Relaxed structures: P-3m1 NiTe2(0001) on P-6m2 NbN(10-11)

8 cells of NiTe2(0001) on 9 of NbN(10-11), with [11-20] along [10-1-2]; the film is strained by −0.1% and −0.5% in the plane and +0.5% along its normal. The learned potential PET-MAD placed the film on the substrate, for up to three pairs of terminations. DFT then relaxed up to 6 Å on each side of the interface, with the rest of the substrate held and the rest of the film rigid, and the same atoms of each slab alone.

The interface (63 N, 63 Nb, 24 Ni and 48 Te atoms), relaxed in r2SCAN+rVV10:
198
Lattice="0 7.6866 0 -13.2663 3.8433 0 0 0 40.96" pbc="T T F"
N -8.844 2.883 6.728
N -5.896 2.883 6.728
N -2.948 2.883 6.728
N 0 2.883 6.728
N -10.318 6.727 6.728
N -7.37 6.727 6.728
N -4.422 6.727 6.728
N -1.474 6.727 6.728
N -11.792 10.57 6.728
Nb -4.415 1.405 6.973
Nb -1.467 1.405 6.973
Nb -11.785 5.249 6.973
Nb -8.837 5.249 6.973
Nb -5.889 5.249 6.973
Nb -2.941 5.249 6.973
Nb -13.259 9.092 6.973
Nb -10.311 9.092 6.973
Nb -7.363 9.092 6.973
N 0.001 0.846 8.553
N -10.317 4.689 8.553
N -7.369 4.689 8.553
N -4.421 4.689 8.553
N -1.473 4.689 8.553
N -11.791 8.533 8.553
N -8.843 8.533 8.553
N -5.895 8.533 8.553
N -2.947 8.533 8.553
Nb -8.842 3.038 8.849
Nb -5.894 3.038 8.849
Nb -2.946 3.038 8.849
Nb -13.264 6.882 8.849
Nb -10.316 6.881 8.849
Nb -7.368 6.881 8.849
Nb -4.42 6.881 8.849
Nb -1.472 6.881 8.849
Nb -11.79 10.725 8.849
N -7.37 2.537 10.464
N -4.422 2.537 10.464
N -1.474 2.537 10.464
N -11.792 6.381 10.464
N -8.844 6.381 10.464
N -5.896 6.381 10.464
N -2.948 6.381 10.464
N 0 6.381 10.464
N -10.318 10.224 10.464
Nb -2.947 0.904 10.777
Nb 0.001 0.903 10.777
Nb -10.317 4.747 10.777
Nb -7.369 4.747 10.777
Nb -4.421 4.747 10.777
Nb -1.473 4.747 10.777
Nb -11.791 8.59 10.777
Nb -8.843 8.59 10.777
Nb -5.895 8.59 10.777
N -11.792 4.238 12.368
N -8.844 4.238 12.368
N -5.896 4.238 12.368
N -2.948 4.238 12.368
N 0 4.238 12.368
N -10.318 8.081 12.368
N -7.37 8.081 12.368
N -4.422 8.081 12.368
N -1.474 8.081 12.368
Nb -7.37 2.599 12.686
Nb -4.422 2.599 12.686
Nb -1.474 2.599 12.686
Nb -11.792 6.442 12.686
Nb -8.844 6.442 12.686
Nb -5.896 6.442 12.686
Nb -2.948 6.442 12.686
Nb 0 6.442 12.686
Nb -10.318 10.285 12.686
N -5.898 2.093 14.286
N -2.95 2.094 14.275
N 0.001 2.095 14.281
N -10.32 5.937 14.276
N -7.368 5.935 14.281
N -4.426 5.934 14.277
N -1.474 5.938 14.276
N -11.794 9.782 14.279
N -8.844 9.783 14.276
Nb -1.475 0.454 14.589
Nb -11.793 4.296 14.591
Nb -8.844 4.298 14.593
Nb -5.896 4.29 14.596
Nb -2.951 4.296 14.591
Nb 0.001 4.295 14.592
Nb -10.319 8.142 14.589
Nb -7.37 8.138 14.592
Nb -4.426 8.138 14.59
N -10.318 3.809 16.185
N -7.372 3.803 16.224
N -4.423 3.801 16.203
N -1.474 3.805 16.196
N -11.792 7.649 16.204
N -5.899 7.638 16.208
N -0.006 7.644 16.22
N -8.843 7.653 16.164
N -2.952 7.652 16.157
Nb -5.902 2.148 16.529
Nb -2.949 2.157 16.503
Nb -13.264 5.996 16.516
Nb -10.317 5.996 16.505
Nb -7.366 5.991 16.515
Nb -4.429 5.989 16.506
Nb -1.478 5.994 16.504
Nb -11.8 9.845 16.508
Nb -8.846 9.848 16.507
N -4.41 1.669 17.984
N -1.481 1.678 17.986
N -11.774 5.498 17.978
N -8.846 5.545 18.016
N -5.89 5.487 17.995
N -2.954 5.545 18.01
N -0.021 5.517 17.972
N -10.32 9.387 17.996
N -7.392 9.357 17.988
Nb -1.429 3.846 18.419
Nb -10.366 3.853 18.406
Nb -4.414 3.856 18.439
Nb -11.751 7.724 18.447
Nb -8.842 7.708 18.378
Nb -2.977 7.697 18.364
Nb -0.034 0.015 18.456
Nb -7.381 3.851 18.456
Nb -5.889 7.668 18.488
Te -5.844 2.405 20.595
Te -12.792 6.28 20.623
Te -12.258 9.942 20.681
Te -2.757 4.025 20.911
Te -9.233 4.04 20.962
Te -5.934 6.243 21.009
Te -9.202 7.83 21.099
Te -2.553 7.818 21.067
Ni -3.687 2.132 22.327
Ni -7.001 4.074 22.28
Ni -10.288 9.835 22.322
Ni -0.482 3.964 22.396
Ni -10.292 5.967 22.4
Ni -3.719 5.977 22.38
Ni -0.395 7.776 22.371
Ni -7.09 7.806 22.59
Te -11.466 4.081 23.59
Te -11.499 7.904 23.573
Te -4.804 7.949 23.632
Te -1.47 2.014 23.684
Te -4.833 4.047 23.654
Te -1.46 5.835 23.695
Te -8.096 9.798 23.67
Te -8.108 5.854 23.803
Te -5.922 2.045 26.279
Te -9.239 3.967 26.279
Te -2.606 3.967 26.279
Te -12.556 5.889 26.279
Te -5.922 5.889 26.279
Te -9.239 7.81 26.279
Te -2.606 7.81 26.279
Te -12.556 9.732 26.279
Ni -0.395 0.124 27.588
Ni -3.711 2.045 27.588
Ni -7.028 3.967 27.588
Ni -0.395 3.967 27.588
Ni -10.345 5.889 27.588
Ni -3.711 5.889 27.588
Ni -7.028 7.81 27.588
Ni -10.345 9.732 27.588
Te -1.5 2.045 28.897
Te -11.45 3.967 28.897
Te -4.817 3.967 28.897
Te -8.133 5.889 28.897
Te -1.5 5.889 28.897
Te -11.45 7.81 28.897
Te -4.817 7.81 28.897
Te -8.133 9.732 28.897
Te -5.917 2.04 31.641
Te -9.233 3.962 31.641
Te -2.6 3.962 31.641
Te -12.55 5.884 31.641
Te -5.917 5.883 31.641
Te -9.233 7.805 31.641
Te -2.6 7.805 31.641
Te -12.55 9.727 31.641
Ni -0.386 0.119 32.927
Ni -3.702 2.04 32.927
Ni -7.019 3.962 32.927
Ni -0.386 3.962 32.927
Ni -10.335 5.884 32.927
Ni -3.702 5.884 32.927
Ni -7.019 7.805 32.927
Ni -10.335 9.727 32.927
Te -1.489 2.042 34.26
Te -11.439 3.963 34.26
Te -4.806 3.963 34.26
Te -8.122 5.885 34.26
Te -1.489 5.885 34.26
Te -11.439 7.807 34.26
Te -4.806 7.807 34.26
Te -8.122 9.728 34.26

The strained slab of P-3m1 NiTe2(0001) alone (24 Ni and 48 Te atoms), relaxed in r2SCAN+rVV10:
72
Lattice="0 7.6866 0 -13.2663 3.8433 0 0 0 26.88" pbc="T T F"
Te -5.958 2.011 6.815
Te -9.274 3.932 6.815
Te -2.641 3.932 6.815
Te -12.591 5.854 6.815
Te -5.958 5.854 6.815
Te -9.274 7.776 6.815
Te -2.641 7.776 6.815
Te -12.591 9.697 6.815
Ni -3.749 2.014 8.135
Ni -7.066 3.936 8.135
Ni -0.432 3.936 8.135
Ni -10.382 5.857 8.135
Ni -3.749 5.857 8.135
Ni -7.066 7.779 8.135
Ni -0.432 7.779 8.135
Ni -10.382 9.701 8.135
Te -1.542 2.021 9.425
Te -11.491 3.942 9.425
Te -4.858 3.942 9.425
Te -8.175 5.864 9.425
Te -1.542 5.864 9.425
Te -11.491 7.785 9.425
Te -4.858 7.786 9.425
Te -8.175 9.707 9.425
Te -5.95 2.014 12.132
Te -9.267 3.936 12.132
Te -2.634 3.936 12.132
Te -12.583 5.857 12.132
Te -5.95 5.857 12.132
Te -9.267 7.779 12.132
Te -2.634 7.779 12.132
Te -12.583 9.701 12.132
Ni -3.739 2.014 13.441
Ni -7.056 3.936 13.441
Ni -0.423 3.936 13.441
Ni -10.372 5.857 13.441
Ni -3.739 5.857 13.441
Ni -7.056 7.779 13.441
Ni -0.423 7.779 13.441
Ni -10.372 9.701 13.441
Te -1.528 2.014 14.75
Te -11.478 3.936 14.75
Te -4.845 3.936 14.75
Te -8.161 5.857 14.75
Te -1.528 5.857 14.75
Te -11.478 7.779 14.75
Te -4.845 7.779 14.75
Te -8.161 9.701 14.75
Te -5.944 2.009 17.494
Te -9.261 3.931 17.494
Te -2.628 3.931 17.494
Te -12.578 5.852 17.494
Te -5.944 5.852 17.494
Te -9.261 7.774 17.494
Te -2.628 7.774 17.494
Te -12.578 9.696 17.494
Ni -3.73 2.009 18.78
Ni -7.046 3.931 18.78
Ni -0.413 3.931 18.78
Ni -10.363 5.852 18.78
Ni -3.73 5.852 18.78
Ni -7.046 7.774 18.78
Ni -0.413 7.774 18.78
Ni -10.363 9.696 18.78
Te -1.517 2.01 20.113
Te -11.467 3.932 20.113
Te -4.834 3.932 20.113
Te -8.15 5.854 20.113
Te -1.517 5.854 20.113
Te -11.467 7.775 20.113
Te -4.834 7.775 20.113
Te -8.15 9.697 20.113
